Relaxed structures from a DFT study of the gas-phase oxidative addition Rh(CH2CHCH2)(CO) + H2O → RhH(CH2CHCH2)(OH)(CO)

They can include metastable forms and fragments. Learned potentials proposed many of the starting structures.

A free molecule (4 C, 7 H, 2 O and 1 Rh atoms, singlet), relaxed in ωB97X-D3(BJ):
14
pbc="F F F"
Rh 0.635 0.251 -0.056
C -1.472 0.693 -0.356
H -1.677 1.382 0.472
H -1.872 0.999 -1.327
C -1.297 -0.685 -0.094
H -1.446 -1.4 -0.91
C -0.596 -1.104 1.064
H -0.736 -0.557 2.006
H -0.334 -2.16 1.174
C 1.428 1.647 -1.112
O 1.876 2.454 -1.772
H 0.797 -0.565 -1.3
O 2.365 -0.068 0.853
H 2.327 -0.886 1.359

The reactants' complex (4 C, 7 H, 2 O and 1 Rh atoms, singlet), relaxed in ωB97X-D3(BJ):
14
pbc="F F F"
Rh -0.13 0.487 0.215
C 0.497 -0.937 -1.312
H -0.466 -1.303 -1.694
H 1.249 -0.699 -2.071
C 0.923 -1.328 -0.025
H 1.988 -1.285 0.234
C -0.054 -1.445 1.006
H -1.029 -1.896 0.777
H 0.293 -1.617 2.03
C -0.564 1.265 1.854
O -0.793 1.651 2.912
O -0.327 2.277 -1.097
H -1.068 2.835 -0.829
H -0.518 1.995 -2.001
